Relaxed structures from a DFT study of an adlayer of atomic Si on Si-terminated IrSi(011) (axes b < a < c)

They can include metastable forms and reference structures, such as a clean host or a free molecule. Learned potentials proposed many of the starting structures, and made any amorphous part.

A slab (Ir48Si68), relaxed in rev-vdW-DF2 with the first 48 atoms held:
116
Lattice="13.176 0 0 -5.5698 11.9409 0 0 0 22.5" pbc="T T F"
Si 6.923 2.416 6
Si -0.296 2.818 6
Si 2.237 5.401 6
Si 8.194 5.803 6
Si -2.449 8.386 6
Si 3.507 8.788 6
Si 6.04 11.371 6
Si -1.179 11.774 6
Ir 0.398 0.6 6.788
Ir 4.62 2.107 6.788
Ir 8.888 3.585 6.788
Ir -0.066 5.092 6.788
Ir 4.201 6.571 6.788
Ir 8.423 8.078 6.788
Ir -0.485 9.556 6.788
Ir 3.737 11.063 6.788
Ir 6.696 0.194 7.05
Ir 10.963 1.672 7.05
Ir 2.009 3.179 7.05
Ir 6.277 4.657 7.05
Ir -2.677 6.164 7.05
Ir 1.59 7.643 7.05
Ir 5.812 9.15 7.05
Ir -3.096 10.628 7.05
Si 2.703 0.961 7.837
Si 8.66 1.364 7.837
Si 11.193 3.947 7.837
Si 3.973 4.349 7.837
Si 6.506 6.932 7.837
Si -0.713 7.334 7.837
Si 1.82 9.917 7.837
Si 7.777 10.319 7.837
Si 12.434 0.724 8.916
Si 5.215 1.126 8.916
Si 7.747 3.709 8.916
Si 0.528 4.111 8.916
Si 3.061 6.694 8.916
Si 9.018 7.096 8.916
Si -1.625 9.68 8.916
Si 4.331 10.082 8.916
Ir 10.131 0.415 9.704
Ir 1.222 1.894 9.704
Ir 5.444 3.401 9.704
Ir 9.712 4.879 9.704
Ir 0.758 6.386 9.704
Ir 5.025 7.864 9.704
Ir -3.929 9.371 9.704
Ir 0.339 10.849 9.704
Ir 6.637 10.451 9.927
Ir 3.299 0.001 9.972
Ir 7.53 1.497 9.95
Ir -1.376 2.988 9.976
Ir 2.835 4.473 9.977
Ir 7.131 5.999 9.979
Ir -1.819 7.516 9.98
Ir 2.449 8.976 10.015
Si -1.173 5.283 10.668
Si 4.809 5.646 10.716
Si 7.294 8.278 10.739
Si 0.196 8.612 10.718
Si 3.52 2.258 10.792
Si 9.483 2.645 10.765
Si 2.624 11.257 10.766
Si -4.568 11.594 10.786
Si 0.13 2.012 11.807
Si 6.048 2.413 11.812
Si 1.364 5.448 11.831
Si -3.325 8.4 11.807
Si -0.769 11.057 11.822
Si 5.211 11.38 11.807
Si 8.599 4.98 11.853
Si 3.914 7.993 11.86
Ir 6.282 4.71 12.496
Ir -2.584 6.171 12.498
Ir 11 1.738 12.63
Ir 6.812 0.277 12.732
Ir 2.071 3.221 12.7
Ir -1.058 8.723 12.733
Ir 5.921 9.172 12.7
Ir -3.066 10.677 12.679
Ir -0.584 4.185 12.759
Ir 3.661 5.719 12.81
Ir 7.937 7.167 12.796
Ir 1.634 7.695 12.761
Ir 3.266 10.184 12.872
Ir 4.151 1.282 12.95
Ir 8.344 2.804 12.959
Ir 7.482 11.745 12.975
Si 9.179 0.542 13.586
Si -0.405 6.511 13.566
Si 5.543 6.958 13.61
Si 8.278 9.434 13.564
Si 0.85 9.962 13.586
Si 1.829 1.019 13.719
Si 10.324 3.967 13.657
Si 4.474 3.539 13.771
Si 0.471 3.169 14.681
Si 6.725 3.778 14.703
Si 11.92 1.148 14.78
Si 5.64 0.265 14.903
Si 1.773 6.561 14.93
Si 6.509 10.375 14.886
Si -2.564 5.839 15.015
Si 7.558 1.6 15.147
Si 2.589 4.282 15.073
Si -2.851 10.292 15.105
Si 8.709 7.228 15.164
Si 2.4 8.849 15.16
Si 4.184 10.391 15.166
Si -1.063 8.782 15.257
Si 6.762 6.019 15.363
Si 3.31 0.605 15.55
Si -0.523 6.604 16.049
Si 9.628 0.641 16.065
Si 8.365 9.382 16.104
Si 0.608 10.168 16.114

A slab (Ir48Si68), relaxed in rev-vdW-DF2 with the first 48 atoms held:
116
Lattice="13.176 0 0 -5.5698 11.9409 0 0 0 22.5" pbc="T T F"
Si 6.923 2.416 6
Si -0.296 2.818 6
Si 2.237 5.401 6
Si 8.194 5.803 6
Si -2.449 8.386 6
Si 3.507 8.788 6
Si 6.04 11.371 6
Si -1.179 11.774 6
Ir 0.398 0.6 6.788
Ir 4.62 2.107 6.788
Ir 8.888 3.585 6.788
Ir -0.066 5.092 6.788
Ir 4.201 6.571 6.788
Ir 8.423 8.078 6.788
Ir -0.485 9.556 6.788
Ir 3.737 11.063 6.788
Ir 6.696 0.194 7.05
Ir 10.963 1.672 7.05
Ir 2.009 3.179 7.05
Ir 6.277 4.657 7.05
Ir -2.677 6.164 7.05
Ir 1.59 7.643 7.05
Ir 5.812 9.15 7.05
Ir -3.096 10.628 7.05
Si 2.703 0.961 7.837
Si 8.66 1.364 7.837
Si 11.193 3.947 7.837
Si 3.973 4.349 7.837
Si 6.506 6.932 7.837
Si -0.713 7.334 7.837
Si 1.82 9.917 7.837
Si 7.777 10.319 7.837
Si 12.434 0.724 8.916
Si 5.215 1.126 8.916
Si 7.747 3.709 8.916
Si 0.528 4.111 8.916
Si 3.061 6.694 8.916
Si 9.018 7.096 8.916
Si -1.625 9.68 8.916
Si 4.331 10.082 8.916
Ir 10.131 0.415 9.704
Ir 1.222 1.894 9.704
Ir 5.444 3.401 9.704
Ir 9.712 4.879 9.704
Ir 0.758 6.386 9.704
Ir 5.025 7.864 9.704
Ir -3.929 9.371 9.704
Ir 0.339 10.849 9.704
Ir 3.316 0.013 9.968
Ir 7.538 1.521 9.968
Ir -1.353 2.988 10.04
Ir 2.847 4.473 9.972
Ir 7.108 5.969 10.026
Ir -1.844 7.501 9.957
Ir 2.423 8.959 9.989
Ir 6.651 10.483 9.959
Si 9.54 2.648 10.705
Si -1.226 5.322 10.692
Si 7.297 8.266 10.715
Si 0.144 8.625 10.744
Si 2.632 11.235 10.749
Si -4.516 11.608 10.682
Si 3.517 2.277 10.809
Si 4.84 5.594 10.803
Si 0.14 2.008 11.837
Si 1.399 5.415 11.812
Si 3.862 7.958 11.814
Si -3.372 8.386 11.828
Si -0.851 11.025 11.815
Si 5.108 11.448 11.839
Si 6.038 2.53 11.852
Si 8.588 4.989 11.852
Ir 6.719 0.225 12.546
Ir -2.643 6.186 12.65
Ir 5.81 9.197 12.559
Ir -3.152 10.701 12.647
Ir 8.313 2.681 12.726
Ir -0.589 4.186 12.653
Ir 7.375 11.672 12.685
Ir 2.061 3.221 12.758
Ir 7.864 7.209 12.807
Ir 1.583 7.712 12.759
Ir -1.105 8.736 12.827
Ir 11 1.747 12.869
Ir 6.337 4.731 12.914
Ir 3.653 5.754 12.868
Ir 3.206 10.241 12.935
Ir 4.145 1.296 12.985
Si -0.334 6.428 13.532
Si 0.811 10.037 13.547
Si 1.795 0.953 13.611
Si 8.126 9.493 13.581
Si 9.085 0.534 13.728
Si 4.447 3.554 13.717
Si 5.511 6.986 13.73
Si 10.3 3.998 13.778
Si 12.203 0.818 14.744
Si 4.612 9.057 14.704
Si 5.675 0.524 14.754
Si 8.034 3.908 14.793
Si -2.216 7.295 14.899
Si 1.825 6.639 14.972
Si 1.34 3.125 15.094
Si -0.762 4.185 15.096
Si 8.59 7.377 15.149
Si 2.295 8.925 15.109
Si 6.333 10.476 15.132
Si -3.288 10.877 15.145
Si -1.375 9.512 15.151
Si 7.699 1.627 15.259
Si 3.117 4.639 15.361
Si 6.823 5.832 15.452
Si 1.114 0.987 16.045
Si -0.374 6.284 16.121
Si 8.224 9.502 16.134
Si 0.569 10.395 16.08

A slab (Ir48Si72), relaxed in rev-vdW-DF2 with the first 48 atoms held:
120
Lattice="13.176 0 0 -5.5698 11.9409 0 0 0 22.5" pbc="T T F"
Si 6.923 2.416 6
Si -0.296 2.818 6
Si 2.237 5.401 6
Si 8.194 5.803 6
Si -2.449 8.386 6
Si 3.507 8.788 6
Si 6.04 11.371 6
Si -1.179 11.774 6
Ir 0.398 0.6 6.788
Ir 4.62 2.107 6.788
Ir 8.888 3.585 6.788
Ir -0.066 5.092 6.788
Ir 4.201 6.571 6.788
Ir 8.423 8.078 6.788
Ir -0.485 9.556 6.788
Ir 3.737 11.063 6.788
Ir 6.696 0.194 7.05
Ir 10.963 1.672 7.05
Ir 2.009 3.179 7.05
Ir 6.277 4.657 7.05
Ir -2.677 6.164 7.05
Ir 1.59 7.643 7.05
Ir 5.812 9.15 7.05
Ir -3.096 10.628 7.05
Si 2.703 0.961 7.837
Si 8.66 1.364 7.837
Si 11.193 3.947 7.837
Si 3.973 4.349 7.837
Si 6.506 6.932 7.837
Si -0.713 7.334 7.837
Si 1.82 9.917 7.837
Si 7.777 10.319 7.837
Si 12.434 0.724 8.916
Si 5.215 1.126 8.916
Si 7.747 3.709 8.916
Si 0.528 4.111 8.916
Si 3.061 6.694 8.916
Si 9.018 7.096 8.916
Si -1.625 9.68 8.916
Si 4.331 10.082 8.916
Ir 10.131 0.415 9.704
Ir 1.222 1.894 9.704
Ir 5.444 3.401 9.704
Ir 9.712 4.879 9.704
Ir 0.758 6.386 9.704
Ir 5.025 7.864 9.704
Ir -3.929 9.371 9.704
Ir 0.339 10.849 9.704
Ir 3.329 0.027 10.006
Ir 7.526 1.504 9.998
Ir -1.365 2.993 9.991
Ir 2.823 4.492 9.954
Ir 7.106 5.977 10.028
Ir -1.831 7.483 10
Ir 2.446 8.958 9.991
Ir 6.646 10.464 9.996
Si 3.476 2.325 10.711
Si 9.521 2.642 10.655
Si 7.268 8.274 10.744
Si 0.188 8.608 10.718
Si -4.531 11.624 10.683
Si -1.145 5.257 10.751
Si 4.814 5.619 10.756
Si 2.608 11.238 10.755
Si 0.132 2.051 11.828
Si 6.025 2.462 11.847
Si 8.51 4.98 11.789
Si -3.351 8.352 11.826
Si -0.793 10.991 11.826
Si 5.136 11.349 11.82
Si 1.377 5.499 11.858
Si 3.946 8.003 11.859
Ir -2.671 6.138 12.587
Ir -3.094 10.643 12.585
Ir 6.682 0.233 12.682
Ir 4.065 1.256 12.749
Ir 11.018 1.685 12.678
Ir 8.314 2.649 12.744
Ir 2.008 3.255 12.745
Ir 1.645 7.741 12.741
Ir -1.09 8.686 12.742
Ir 6.287 4.684 12.831
Ir 3.662 5.755 12.838
Ir 7.876 7.168 12.794
Ir 5.855 9.207 12.781
Ir 7.448 11.684 12.754
Ir 3.214 10.234 12.851
Ir -0.564 4.322 13.015
Si 10.292 3.864 13.303
Si 1.803 0.924 13.578
Si 4.353 3.504 13.627
Si 8.236 9.458 13.591
Si 0.844 9.979 13.564
Si 9.129 0.492 13.661
Si -0.361 6.629 13.669
Si 5.602 6.902 13.679
Si 12.077 0.927 14.688
Si 8.12 3.893 14.841
Si 0.791 3.446 14.879
Si 9.737 5.771 14.894
Si -2.902 10.449 15.02
Si 6.289 0.46 15.07
Si 2.675 4.784 15.067
Si 1.845 6.982 15.082
Si 4.989 8.867 15.103
Si 2.669 9.136 15.086
Si 6.558 10.552 15.102
Si -0.996 9.044 15.231
Si 4.218 1.532 15.283
Si 6.054 4.828 15.299
Si 8.043 7.376 15.286
Si -1.229 4.964 15.443
Si 8.271 1.632 15.526
Si 2.143 0.656 15.88
Si 0.832 10.281 16.138
Si -0.257 6.973 16.206
Si 8.452 9.501 16.157
Si 4.33 3.646 16.313
Si 5.938 6.966 16.3
Si 0.116 1.912 16.516

A slab (Ir48Si72), relaxed in rev-vdW-DF2 with the first 48 atoms held:
120
Lattice="13.176 0 0 -5.5698 11.9409 0 0 0 22.5" pbc="T T F"
Si 6.923 2.416 6
Si -0.296 2.818 6
Si 2.237 5.401 6
Si 8.194 5.803 6
Si -2.449 8.386 6
Si 3.507 8.788 6
Si 6.04 11.371 6
Si -1.179 11.774 6
Ir 0.398 0.6 6.788
Ir 4.62 2.107 6.788
Ir 8.888 3.585 6.788
Ir -0.066 5.092 6.788
Ir 4.201 6.571 6.788
Ir 8.423 8.078 6.788
Ir -0.485 9.556 6.788
Ir 3.737 11.063 6.788
Ir 6.696 0.194 7.05
Ir 10.963 1.672 7.05
Ir 2.009 3.179 7.05
Ir 6.277 4.657 7.05
Ir -2.677 6.164 7.05
Ir 1.59 7.643 7.05
Ir 5.812 9.15 7.05
Ir -3.096 10.628 7.05
Si 2.703 0.961 7.837
Si 8.66 1.364 7.837
Si 11.193 3.947 7.837
Si 3.973 4.349 7.837
Si 6.506 6.932 7.837
Si -0.713 7.334 7.837
Si 1.82 9.917 7.837
Si 7.777 10.319 7.837
Si 12.434 0.724 8.916
Si 5.215 1.126 8.916
Si 7.747 3.709 8.916
Si 0.528 4.111 8.916
Si 3.061 6.694 8.916
Si 9.018 7.096 8.916
Si -1.625 9.68 8.916
Si 4.331 10.082 8.916
Ir 10.131 0.415 9.704
Ir 1.222 1.894 9.704
Ir 5.444 3.401 9.704
Ir 9.712 4.879 9.704
Ir 0.758 6.386 9.704
Ir 5.025 7.864 9.704
Ir -3.929 9.371 9.704
Ir 0.339 10.849 9.704
Ir -1.365 2.994 9.915
Ir 3.322 0.026 10.013
Ir 7.526 1.504 10.002
Ir 2.82 4.488 9.96
Ir 7.104 5.972 10.038
Ir -1.829 7.48 10
Ir 2.433 8.952 9.968
Ir 6.648 10.457 9.956
Si 9.516 2.668 10.646
Si 3.469 2.324 10.716
Si 7.304 8.263 10.725
Si 0.185 8.601 10.725
Si -4.553 11.621 10.721
Si -1.153 5.238 10.762
Si 4.806 5.623 10.761
Si 2.614 11.221 10.771
Si 0.165 2.082 11.811
Si 8.53 4.978 11.812
Si 1.377 5.508 11.848
Si 3.918 8.012 11.827
Si -3.343 8.339 11.839
Si -0.792 10.996 11.832
Si 5.167 11.331 11.79
Si 6.02 2.478 11.855
Ir 11.019 1.689 12.401
Ir -2.686 6.128 12.602
Ir 5.869 9.196 12.621
Ir -3.102 10.635 12.571
Ir 6.704 0.234 12.703
Ir 8.304 2.682 12.73
Ir 1.658 7.766 12.745
Ir 4.059 1.252 12.751
Ir 2.023 3.316 12.804
Ir 3.663 5.8 12.839
Ir 7.875 7.19 12.818
Ir -1.075 8.704 12.756
Ir 7.468 11.724 12.845
Ir 6.269 4.718 12.875
Ir 3.263 10.256 12.9
Ir -0.586 4.353 13.024
Si 10.335 3.728 13.538
Si 9.161 0.564 13.571
Si 8.201 9.5 13.619
Si 0.87 9.978 13.593
Si 1.821 0.939 13.691
Si 4.347 3.521 13.656
Si -0.362 6.63 13.673
Si 5.589 6.99 13.669
Si 12.048 1.292 14.607
Si 7.879 4.142 14.726
Si 0.533 3.082 14.803
Si 9.548 5.893 14.825
Si 4.995 9.25 14.879
Si 1.913 6.783 14.982
Si -2.811 10.413 14.992
Si 6.518 0.435 15.131
Si 2.432 4.444 15.077
Si 2.649 9.001 15.104
Si 4.457 1.499 15.235
Si 6.682 10.886 15.224
Si -0.953 8.986 15.273
Si 8.38 1.892 15.417
Si 5.844 5.023 15.393
Si 7.945 7.518 15.352
Si -1.448 4.941 15.479
Si 10.617 2.803 15.85
Si 2.438 0.599 15.981
Si -0.189 6.865 16.17
Si 5.75 7.25 16.202
Si 8.481 9.624 16.169
Si 0.896 10.222 16.165
Si 4.253 3.597 16.308

A slab (Ir48Si72), relaxed in rev-vdW-DF2 with the first 48 atoms held:
120
Lattice="13.176 0 0 -5.5698 11.9409 0 0 0 22.5" pbc="T T F"
Si 6.923 2.416 6
Si -0.296 2.818 6
Si 2.237 5.401 6
Si 8.194 5.803 6
Si -2.449 8.386 6
Si 3.507 8.788 6
Si 6.04 11.371 6
Si -1.179 11.774 6
Ir 0.398 0.6 6.788
Ir 4.62 2.107 6.788
Ir 8.888 3.585 6.788
Ir -0.066 5.092 6.788
Ir 4.201 6.571 6.788
Ir 8.423 8.078 6.788
Ir -0.485 9.556 6.788
Ir 3.737 11.063 6.788
Ir 6.696 0.194 7.05
Ir 10.963 1.672 7.05
Ir 2.009 3.179 7.05
Ir 6.277 4.657 7.05
Ir -2.677 6.164 7.05
Ir 1.59 7.643 7.05
Ir 5.812 9.15 7.05
Ir -3.096 10.628 7.05
Si 2.703 0.961 7.837
Si 8.66 1.364 7.837
Si 11.193 3.947 7.837
Si 3.973 4.349 7.837
Si 6.506 6.932 7.837
Si -0.713 7.334 7.837
Si 1.82 9.917 7.837
Si 7.777 10.319 7.837
Si 12.434 0.724 8.916
Si 5.215 1.126 8.916
Si 7.747 3.709 8.916
Si 0.528 4.111 8.916
Si 3.061 6.694 8.916
Si 9.018 7.096 8.916
Si -1.625 9.68 8.916
Si 4.331 10.082 8.916
Ir 10.131 0.415 9.704
Ir 1.222 1.894 9.704
Ir 5.444 3.401 9.704
Ir 9.712 4.879 9.704
Ir 0.758 6.386 9.704
Ir 5.025 7.864 9.704
Ir -3.929 9.371 9.704
Ir 0.339 10.849 9.704
Ir 6.644 10.463 9.949
Ir 3.311 0.013 9.99
Ir 7.529 1.518 9.973
Ir -1.374 2.984 9.982
Ir 2.832 4.496 9.954
Ir 7.108 5.967 10.033
Ir -1.829 7.482 9.99
Ir 2.444 8.97 10.037
Si 3.495 2.305 10.701
Si 9.522 2.636 10.725
Si -1.158 5.252 10.727
Si 7.298 8.267 10.697
Si 0.187 8.6 10.698
Si 2.63 11.257 10.72
Si -4.571 11.62 10.743
Si 4.825 5.606 10.765
Si 0.094 2.014 11.829
Si 6.056 2.498 11.827
Si 8.539 4.953 11.843
Si 1.35 5.465 11.841
Si 3.875 7.961 11.847
Si -3.349 8.323 11.791
Si -0.812 10.98 11.796
Si 5.164 11.359 11.806
Ir 6.711 0.205 12.625
Ir -2.627 6.123 12.588
Ir 5.876 9.137 12.614
Ir -3.111 10.65 12.588
Ir 10.96 1.672 12.659
Ir 2.048 3.228 12.664
Ir -1.1 8.684 12.7
Ir 4.112 1.261 12.779
Ir 8.317 2.719 12.831
Ir 6.294 4.701 12.83
Ir 3.629 5.734 12.838
Ir 7.907 7.148 12.758
Ir 1.612 7.704 12.822
Ir 3.235 10.181 12.818
Ir -0.606 4.212 12.905
Ir 7.436 11.703 12.915
Si 10.24 3.913 13.533
Si 8.245 9.398 13.514
Si 9.054 0.523 13.554
Si 1.892 0.914 13.596
Si 4.373 3.514 13.612
Si -0.405 6.543 13.603
Si 5.502 6.991 13.611
Si 0.814 9.956 13.552
Si 0.692 3.204 14.723
Si 6.395 10.283 14.767
Si 5.877 0.336 14.913
Si 2.57 4.612 14.988
Si -2.538 6.05 15.031
Si -3.074 10.357 15.043
Si 10.99 1.695 15.125
Si 7.564 1.91 15.111
Si 1.571 6.764 15.125
Si 8.59 7.199 15.142
Si 4.086 10.517 15.149
Si -0.012 0.815 15.173
Si 6.39 3.932 15.159
Si -1.14 9.045 15.163
Si 2.369 8.958 15.177
Si 3.85 1.448 15.321
Si 6.594 6.177 15.503
Si -1.543 3.913 15.574
Si 8.211 9.317 16.078
Si 0.598 10.278 16.14
Si 4.285 3.545 16.237
Si -0.642 6.962 16.206
Si 2.034 0.345 16.283
Si 9.222 0.645 16.268

A slab (Ir48Si74), relaxed in rev-vdW-DF2 with the first 48 atoms held:
122
Lattice="13.176 0 0 -5.5698 11.9409 0 0 0 22.5" pbc="T T F"
Si 6.923 2.416 6
Si -0.296 2.818 6
Si 2.237 5.401 6
Si 8.194 5.803 6
Si -2.449 8.386 6
Si 3.507 8.788 6
Si 6.04 11.371 6
Si -1.179 11.774 6
Ir 0.398 0.6 6.788
Ir 4.62 2.107 6.788
Ir 8.888 3.585 6.788
Ir -0.066 5.092 6.788
Ir 4.201 6.571 6.788
Ir 8.423 8.078 6.788
Ir -0.485 9.556 6.788
Ir 3.737 11.063 6.788
Ir 6.696 0.194 7.05
Ir 10.963 1.672 7.05
Ir 2.009 3.179 7.05
Ir 6.277 4.657 7.05
Ir -2.677 6.164 7.05
Ir 1.59 7.643 7.05
Ir 5.812 9.15 7.05
Ir -3.096 10.628 7.05
Si 2.703 0.961 7.837
Si 8.66 1.364 7.837
Si 11.193 3.947 7.837
Si 3.973 4.349 7.837
Si 6.506 6.932 7.837
Si -0.713 7.334 7.837
Si 1.82 9.917 7.837
Si 7.777 10.319 7.837
Si 12.434 0.724 8.916
Si 5.215 1.126 8.916
Si 7.747 3.709 8.916
Si 0.528 4.111 8.916
Si 3.061 6.694 8.916
Si 9.018 7.096 8.916
Si -1.625 9.68 8.916
Si 4.331 10.082 8.916
Ir 10.131 0.415 9.704
Ir 1.222 1.894 9.704
Ir 5.444 3.401 9.704
Ir 9.712 4.879 9.704
Ir 0.758 6.386 9.704
Ir 5.025 7.864 9.704
Ir -3.929 9.371 9.704
Ir 0.339 10.849 9.704
Ir 3.314 0.004 10.025
Ir 7.534 1.51 9.98
Ir -1.352 2.995 10
Ir 2.83 4.494 9.959
Ir 7.105 5.97 9.985
Ir -1.842 7.485 9.955
Ir 2.441 8.962 10.012
Ir 6.633 10.455 9.967
Si 3.476 2.309 10.699
Si 9.546 2.642 10.671
Si -1.154 5.269 10.706
Si 7.298 8.248 10.706
Si 0.166 8.6 10.702
Si 2.624 11.238 10.715
Si -4.55 11.597 10.725
Si 4.793 5.645 10.752
Si 0.11 2.012 11.838
Si 6.004 2.352 11.807
Si 8.53 4.946 11.803
Si 3.863 7.962 11.841
Si -3.362 8.393 11.803
Si -0.856 10.901 11.835
Si 5.125 11.379 11.822
Si 1.356 5.423 11.858
Ir -2.7 6.109 12.49
Ir 6.682 0.148 12.567
Ir 6.252 4.651 12.579
Ir 10.986 1.705 12.669
Ir 8.266 2.665 12.687
Ir 2.046 3.211 12.691
Ir 1.547 7.68 12.719
Ir -1.14 8.629 12.728
Ir 5.821 9.168 12.661
Ir -3.124 10.649 12.703
Ir 4.055 1.181 12.751
Ir 7.902 7.219 12.822
Ir 7.418 11.691 12.777
Ir -0.606 4.223 12.852
Ir 3.631 5.763 12.925
Ir 3.152 10.176 12.885
Si 8.993 0.56 13.573
Si 1.782 0.908 13.616
Si 4.401 3.447 13.577
Si 10.253 3.904 13.558
Si -0.387 6.509 13.6
Si 5.685 6.824 13.644
Si 8.155 9.485 13.604
Si 0.779 9.859 13.596
Si 9.624 6.453 14.743
Si 4.423 9.11 14.681
Si 6.26 0.067 14.941
Si 11.495 0.872 14.86
Si 0.87 3.425 14.853
Si 6.294 10.481 14.942
Si 6.439 4.29 15
Si 8.395 2.93 15.134
Si 2.861 4.583 15.129
Si -1.937 8.164 15.076
Si -3.074 10.199 15.105
Si 4.245 1.26 15.203
Si 3.641 6.878 15.213
Si 1.451 7.774 15.166
Si -0.975 4.684 15.403
Si 7.606 7.452 15.369
Si 2.899 10.792 15.513
Si 0.535 1.298 15.705
Si 9.378 0.937 16.067
Si 9.94 4.498 16.055
Si 4.602 3.341 16.177
Si 5.798 6.27 16.187
Si 8.039 9.572 16.212
Si 0.739 9.91 16.161
Si -0.399 6.812 16.269
Si 2.493 0.221 16.392

A slab (Ir48Si74), relaxed in rev-vdW-DF2 with the first 48 atoms held:
122
Lattice="13.176 0 0 -5.5698 11.9409 0 0 0 22.5" pbc="T T F"
Si 6.923 2.416 6
Si -0.296 2.818 6
Si 2.237 5.401 6
Si 8.194 5.803 6
Si -2.449 8.386 6
Si 3.507 8.788 6
Si 6.04 11.371 6
Si -1.179 11.774 6
Ir 0.398 0.6 6.788
Ir 4.62 2.107 6.788
Ir 8.888 3.585 6.788
Ir -0.066 5.092 6.788
Ir 4.201 6.571 6.788
Ir 8.423 8.078 6.788
Ir -0.485 9.556 6.788
Ir 3.737 11.063 6.788
Ir 6.696 0.194 7.05
Ir 10.963 1.672 7.05
Ir 2.009 3.179 7.05
Ir 6.277 4.657 7.05
Ir -2.677 6.164 7.05
Ir 1.59 7.643 7.05
Ir 5.812 9.15 7.05
Ir -3.096 10.628 7.05
Si 2.703 0.961 7.837
Si 8.66 1.364 7.837
Si 11.193 3.947 7.837
Si 3.973 4.349 7.837
Si 6.506 6.932 7.837
Si -0.713 7.334 7.837
Si 1.82 9.917 7.837
Si 7.777 10.319 7.837
Si 12.434 0.724 8.916
Si 5.215 1.126 8.916
Si 7.747 3.709 8.916
Si 0.528 4.111 8.916
Si 3.061 6.694 8.916
Si 9.018 7.096 8.916
Si -1.625 9.68 8.916
Si 4.331 10.082 8.916
Ir 10.131 0.415 9.704
Ir 1.222 1.894 9.704
Ir 5.444 3.401 9.704
Ir 9.712 4.879 9.704
Ir 0.758 6.386 9.704
Ir 5.025 7.864 9.704
Ir -3.929 9.371 9.704
Ir 0.339 10.849 9.704
Ir 2.839 4.485 9.944
Ir 6.645 10.465 9.928
Ir 7.534 1.52 9.978
Ir -1.373 2.981 10.003
Ir 7.12 5.971 10.028
Ir -1.84 7.487 10.001
Ir 2.444 8.962 10.007
Ir -2.253 11.939 9.999
Si 3.513 2.274 10.699
Si 9.524 2.643 10.743
Si -1.205 5.288 10.678
Si 4.822 5.619 10.742
Si 7.29 8.279 10.696
Si 0.159 8.626 10.708
Si 2.606 11.262 10.698
Si -4.57 11.604 10.765
Si 0.061 1.968 11.815
Si 6.063 2.414 11.818
Si 8.546 4.953 11.848
Si 1.324 5.364 11.785
Si 3.902 7.935 11.828
Si -3.333 8.325 11.835
Si 5.187 11.386 11.8
Si -0.779 10.896 11.853
Ir 2.072 3.141 12.58
Ir 1.57 7.625 12.636
Ir 5.899 9.176 12.584
Ir -3.134 10.639 12.612
Ir 6.737 0.16 12.658
Ir 10.913 1.691 12.735
Ir -0.624 4.125 12.706
Ir 6.219 4.708 12.714
Ir -2.674 6.117 12.665
Ir 7.867 7.145 12.747
Ir 3.234 10.09 12.709
Ir 4.125 1.191 12.814
Ir 8.274 2.739 12.818
Ir 3.602 5.722 12.839
Ir -1.088 8.65 12.763
Ir 7.429 11.779 12.958
Si 9.056 0.427 13.522
Si 4.408 3.444 13.523
Si 8.193 9.414 13.534
Si 1.891 0.915 13.624
Si 10.306 3.879 13.613
Si -0.364 6.425 13.626
Si 5.562 6.98 13.664
Si 1.023 9.773 13.696
Si 0.442 3.521 14.734
Si 2.609 4.381 14.797
Si 2.267 6.803 14.754
Si 6.461 10.475 14.835
Si 5.528 0.033 14.856
Si 10.007 5.983 15.042
Si 4.158 10.162 14.952
Si -0.154 1.115 15.125
Si 7.389 1.31 15.061
Si -1.201 9.243 15.148
Si -3.177 10.444 15.077
Si 10.776 1.72 15.236
Si 8.042 3.486 15.192
Si 6.043 4.601 15.161
Si 8.026 7.264 15.201
Si 3.819 1.489 15.369
Si 4.172 7.901 15.635
Si 0.468 5.711 16.025
Si -1.386 7.095 15.976
Si 8.163 9.396 16.126
Si 0.736 10.109 16.057
Si 9.164 0.202 16.154
Si 1.885 0.518 16.203
Si 10.102 3.848 16.222
Si 4.228 3.574 16.283
Si 6.019 6.657 16.255
